Relaxed crystal structures

Cs2WO3S (P-3), relaxed in r2SCAN:
{"group": "P-3", "cell": {"a": 6.788, "c": 9.472}, "sites": [["Cs", "1a", 0, 0, 0], ["Cs", "1b", 0, 0, 0.5], ["Cs", "2d", "1/3", "2/3", 0.8505], ["W", "2d", "1/3", "2/3", 0.264], ["S", "2d", "1/3", "2/3", 0.4974], ["O", "6g", 0.1488, 0.759, 0.1964]]}

Cs3NaW2O6S2 (P-3m1), relaxed in r2SCAN:
{"group": "P-3m1", "cell": {"a": 6.434, "c": 9.35}, "sites": [["Cs", "1a", 0, 0, 0], ["Cs", "2d", "1/3", "2/3", 0.3296], ["Na", "1b", 0, 0, 0.5], ["W", "2d", "1/3", "2/3", 0.7191], ["O", "6i", 0.184, 0.816, 0.6527], ["S", "2d", "1/3", "2/3", 0.9558]]}

CsW3Br3Cl4 (R3), relaxed in r2SCAN:
{"group": "R3", "cell": {"a": 10.165, "c": 23.059}, "sites": [["Cs", "3a", 0, 0, 0.521], ["Cs", "3a", 0, 0, 0.3148], ["W", "9b", 0.1488, 0.0005, 0.0416], ["W", "9b", 0.85, -0.0038, 0.9493], ["Br", "9b", 0.3572, -0.0134, 0.1018], ["Br", "9b", 0.6263, -0.0267, 0.8872], ["Cl", "9b", 0.7159, 0.0015, 0.0405], ["Cl", "9b", 0.2902, 0.0101, 0.9501], ["Cl", "3a", 0, 0, 0.1277], ["Cl", "3a", 0, 0, 0.8629]]}

Cs2W6Br3Cl11 (R3), relaxed in r2SCAN:
{"group": "R3", "cell": {"a": 10.055, "c": 23.149}, "sites": [["Cs", "3a", 0, 0, 0.518], ["Cs", "3a", 0, 0, 0.3222], ["W", "9b", 0.1495, -0.0015, 0.0528], ["W", "9b", 0.8495, -0.0019, 0.9609], ["Cl", "9b", 0.3446, -0.0192, 0.1093], ["Br", "9b", 0.6257, -0.0217, 0.8983], ["Cl", "9b", 0.7142, 0.0056, 0.0516], ["Cl", "9b", 0.2918, 0.0069, 0.9616], ["Cl", "3a", 0, 0, 0.1387], ["Cl", "3a", 0, 0, 0.8747]]}

Cs2W6Br3Cl11 (P31c), relaxed in r2SCAN:
{"group": "P31c", "cell": {"a": 10.044, "c": 14.955}, "sites": [["Cs", "2a", 0, 0, 0.99], ["Cs", "2b", "1/3", "2/3", 0.2811], ["W", "6c", 0.1844, 0.5154, 0.6957], ["W", "6c", 0.4813, 0.8189, 0.8379], ["Br", "6c", 0.0368, 0.3393, 0.1024], ["Cl", "6c", 0.6471, 0.9685, 0.4254], ["Cl", "6c", 0.0495, 0.3728, 0.8367], ["Cl", "6c", 0.6203, 0.9563, 0.6968], ["Cl", "2b", "1/3", "2/3", 0.5627], ["Cl", "2b", "1/3", "2/3", 0.9708]]}

SrW6Br6Cl8 (R-3), relaxed in r2SCAN:
{"group": "R-3", "cell": {"a": 9.773, "c": 23.925}, "sites": [["Sr", "3b", 0, 0, 0.5], ["W", "18f", 0.1398, -0.0251, 0.0444], ["Br", "18f", 0.3473, -0.05, 0.1062], ["Cl", "18f", 0.2683, -0.048, 0.9571], ["Cl", "6c", 0, 0, 0.128]]}

BaW6Br3Cl11 (R3), relaxed in r2SCAN:
{"group": "R3", "cell": {"a": 9.822, "c": 23.216}, "sites": [["Ba", "3a", 0, 0, 0.4898], ["W", "9b", 0.1427, -0.0192, 0.0458], ["W", "9b", 0.8572, 0.0188, 0.9542], ["Cl", "9b", 0.3389, -0.0409, 0.1051], ["Br", "9b", 0.6478, 0.0354, 0.89], ["Cl", "9b", 0.7257, 0.0371, 0.0443], ["Cl", "9b", 0.2743, -0.036, 0.9558], ["Cl", "3a", 0, 0, 0.1319], ["Cl", "3a", 0, 0, 0.8681]]}

BaW6Br11Cl3 (R3), relaxed in r2SCAN:
{"group": "R3", "cell": {"a": 9.971, "c": 23.473}, "sites": [["Ba", "3a", 0, 0, 0.489], ["W", "9b", 0.1389, -0.0236, 0.0456], ["W", "9b", 0.8611, 0.0234, 0.9543], ["Cl", "9b", 0.3296, -0.0501, 0.105], ["Br", "9b", 0.6584, 0.0472, 0.8901], ["Br", "9b", 0.72, 0.0478, 0.0462], ["Br", "9b", 0.2799, -0.047, 0.9537], ["Br", "3a", 0, 0, 0.1378], ["Br", "3a", 0, 0, 0.8621]]}

BaW6Br3Cl11 (P21), relaxed in r2SCAN:
{"group": "P2_1", "cell": {"a": 9.729, "b": 9.714, "c": 13.865, "beta": 86.83}, "sites": [["Ba", "2a", 0.7654, 0.4931, 0.2465], ["W", "2a", 0.3418, 0.1603, 0.2203], ["W", "2a", 0.1532, 0.8389, 0.2769], ["W", "2a", 0.0932, 0.1001, 0.286], ["W", "2a", 0.4021, 0.8992, 0.2111], ["W", "2a", 0.3044, 0.0057, 0.373], ["W", "2a", 0.1908, -0.0069, 0.1242], ["Br", "2a", 0.4697, 0.3898, 0.1768], ["Br", "2a", 0.6253, 0.765, 0.1552], ["Br", "2a", 0.397, 0.0125, 0.5461], ["Cl", "2a", 0.0291, 0.6233, 0.3168], ["Cl", "2a", 0.8846, 0.2314, 0.3361], ["Cl", "2a", 0.1068, -0.0162, 0.9599], ["Cl", "2a", 0.2439, 0.2565, 0.3774], ["Cl", "2a", 0.2512, 0.7423, 0.12], ["Cl", "2a", 0.1356, 0.2445, 0.1374], ["Cl", "2a", 0.3587, 0.7543, 0.3588], ["Cl", "2a", 0.5412, 0.0642, 0.3048], ["Cl", "2a", 0.9538, 0.9359, 0.1921], ["Cl", "2a", 0.0631, 0.9481, 0.4316], ["Cl", "2a", 0.4317, 0.0513, 0.0661]]}

BaW6Br3Cl11 (P31c), relaxed in r2SCAN:
{"group": "P31c", "cell": {"a": 9.692, "c": 15.211}, "sites": [["Ba", "2a", 0, 0, 0.9861], ["W", "6c", 0.1784, 0.5118, 0.6799], ["W", "6c", 0.4903, 0.8199, 0.82], ["Br", "6c", 0.0347, 0.3223, 0.0797], ["Cl", "6c", 0.6881, 0.9794, 0.4118], ["Cl", "6c", 0.0301, 0.3727, 0.817], ["Cl", "6c", 0.6304, 0.9654, 0.683], ["Cl", "2b", "1/3", "2/3", 0.5487], ["Cl", "2b", "1/3", "2/3", 0.9509]]}

BaW6Br3Cl11 (P1), relaxed in r2SCAN:
{"group": "P1", "cell": {"a": 9.434, "b": 9.449, "c": 9.609, "alpha": 62.03, "beta": 61.5, "gamma": 61.62}, "sites": [["Ba", "1a", 0.0002, 0, -0.0001], ["W", "1a", 0.3077, 0.4334, 0.6201], ["W", "1a", 0.3858, 0.6876, 0.5713], ["W", "1a", 0.427, 0.6225, 0.316], ["W", "1a", 0.5726, 0.3777, 0.6835], ["W", "1a", 0.6146, 0.3114, 0.4285], ["W", "1a", 0.6916, 0.5659, 0.3804], ["Br", "1a", 0.1151, 0.747, 0.508], ["Br", "1a", 0.3474, 0.3671, 0.3629], ["Br", "1a", 0.8852, 0.2532, 0.493], ["Cl", "1a", 0.0502, 0.3475, 0.7882], ["Cl", "1a", 0.2385, 0.9422, 0.6605], ["Cl", "1a", 0.276, 0.5008, 0.8597], ["Cl", "1a", 0.3447, 0.79, 0.0624], ["Cl", "1a", 0.4964, 0.1381, 0.7221], ["Cl", "1a", 0.5044, 0.8617, 0.2787], ["Cl", "1a", 0.6449, 0.6258, 0.6298], ["Cl", "1a", 0.6557, 0.2156, 0.9368], ["Cl", "1a", 0.7245, 0.4996, 0.1405], ["Cl", "1a", 0.7672, 0.0557, 0.3403], ["Cl", "1a", 0.9485, 0.653, 0.2169]]}
